Relaxed surfaces of TaReO6 (Cmme)

Miller indices refer to the conventional cell with roughly a = 7.7 Å, b = 7.5 Å, c = 10.8 Å. A slab's termination, or an adsorbate's site, needn't be the most stable one. Unless it was free, the lattice is the bulk crystal's, which may come from another functional.

A (001) slab (12 O, 2 Re and 2 Ta atoms), relaxed in r2SCAN with the first 6 atoms held:
16
Lattice="5.4135 0 0 -0.094 5.4127 0 0 0 23.0004" pbc="T T F"
O 1.33 1.353 11.115
Ta 0 0 11.5
O 4.037 1.353 11.5
Ta 2.66 2.706 11.5
O 1.283 4.06 11.5
O 3.99 4.06 11.886
O 4.969 3.097 7.45
O 3.01 5.022 7.45
Re 3.99 4.06 8.437
O 2.983 3.035 9.469
O 4.997 5.084 9.469
O 0.323 0.328 13.532
O 2.337 2.378 13.532
Re 1.33 1.353 14.563
O 2.31 0.39 15.55
O 0.35 2.316 15.55
